Relaxed surfaces of Na2BaBi3TcO13 (P-3)

Miller indices refer to the conventional cell with roughly a = 5.6 Å, c = 22.9 Å. A slab's termination, or an adsorbate's site, needn't be the most stable one. Unless it was free, the lattice is the bulk crystal's, which may come from another functional.

A (0001) slab (2 Ba, 6 Bi, 4 Na, 26 O and 2 Tc atoms), relaxed in r2SCAN+rVV10:
40
Lattice="5.6244 0 0 -2.8122 4.8709 0 0 0 39.5122" pbc="T T F"
O 2.812 1.624 7.778
Tc 2.812 1.624 9.453
O 1.935 0.265 10.058
O 4.428 1.544 10.058
O 2.074 3.063 10.058
Ba 0 3.247 11.699
O 3.852 0.257 13.362
O 1.108 1.407 13.362
O 3.476 3.208 13.362
Bi 0 0 14.454
Bi 2.812 1.624 14.631
O 1.697 0.205 15.73
O 4.599 1.367 15.73
O 2.141 3.299 15.73
Na 0 3.247 16.695
Na 0 0 17.636
O 0.99 1.89 18.58
O -1.671 3.069 18.58
O 0.681 4.784 18.58
Bi 2.812 1.624 19.586
Bi 0 3.247 19.927
O 2.132 0.087 20.932
O 4.483 1.802 20.932
O 1.822 2.981 20.932
Na 0 0 21.876
Na 2.812 1.624 22.817
O 0.671 1.572 23.783
O -1.787 3.504 23.783
O 1.115 4.666 23.783
Bi 0 3.247 24.881
Bi 0 0 25.058
O -0.664 1.663 26.151
O 1.704 3.464 26.151
O -1.04 4.614 26.151
Ba 2.812 1.624 27.814
O 0.739 1.808 29.454
O -1.615 3.327 29.454
O 0.877 4.606 29.454
Tc 0 3.247 30.059
O 0 3.247 31.734

A (0001) slab (4 Ba, 12 Bi, 8 Na, 52 O and 4 Tc atoms), relaxed in r2SCAN+rVV10 with the first 42 atoms held:
80
Lattice="5.6244 0 0 -2.8122 4.8709 0 0 0 62.3829" pbc="T T F"
Bi 2.812 1.624 19.598
Bi 0 3.247 19.915
O 2.134 0.084 20.959
O 4.484 1.806 20.959
O 1.818 2.98 20.959
Na 0 0 21.952
Na 2.812 1.624 22.914
O 0.661 1.569 23.912
O -1.784 3.514 23.912
O 1.123 4.659 23.912
Bi 0 3.247 25.031
Bi 0 0 25.217
O -0.725 1.667 26.307
O 1.731 3.41 26.307
O -1.006 4.665 26.307
Ba 2.812 1.624 28.029
O 0.164 1.657 29.248
O -1.46 3.9 29.248
O 1.295 4.185 29.248
Tc 0 3.247 29.879
O 2.812 1.624 30.771
O 0 3.247 31.612
Tc 2.812 1.624 32.504
O 1.517 0.686 33.135
O 4.272 0.971 33.135
O 2.648 3.214 33.135
Ba 0 3.247 34.354
O 3.818 0.206 36.076
O 1.081 1.461 36.076
O 3.537 3.204 36.076
Bi 0 0 37.166
Bi 2.812 1.624 37.352
O 1.689 0.212 38.471
O 4.596 1.357 38.471
O 2.151 3.302 38.471
Na 0 3.247 39.469
Na 0 0 40.431
O 0.994 1.891 41.424
O -1.672 3.064 41.424
O 0.678 4.787 41.424
Bi 2.812 1.624 42.468
Bi 0 3.247 42.785
O 2.812 1.624 7.772
Tc 2.812 1.624 9.447
O 1.936 0.264 10.052
O 4.428 1.544 10.052
O 2.073 3.062 10.052
Ba 0 3.247 11.696
O 3.852 0.257 13.362
O 1.109 1.407 13.362
O 3.476 3.207 13.362
Bi 0 0 14.455
Bi 2.812 1.624 14.632
O 1.696 0.205 15.73
O 4.599 1.367 15.73
O 2.141 3.299 15.73
Na 0 3.247 16.691
Na 0 0 17.641
O 0.997 1.892 18.58
O -1.672 3.062 18.58
O 0.675 4.788 18.58
O 2.137 0.082 43.803
O 4.485 1.809 43.803
O 1.815 2.979 43.803
Na 0 0 44.742
Na 2.812 1.624 45.692
O 0.671 1.571 46.653
O -1.787 3.504 46.653
O 1.116 4.666 46.653
Bi 0 3.247 47.751
Bi 0 0 47.928
O -0.664 1.664 49.021
O 1.704 3.464 49.021
O -1.039 4.614 49.021
Ba 2.812 1.624 50.687
O 0.739 1.809 52.33
O -1.615 3.327 52.33
O 0.877 4.606 52.33
Tc 0 3.247 52.935
O 0 3.247 54.611
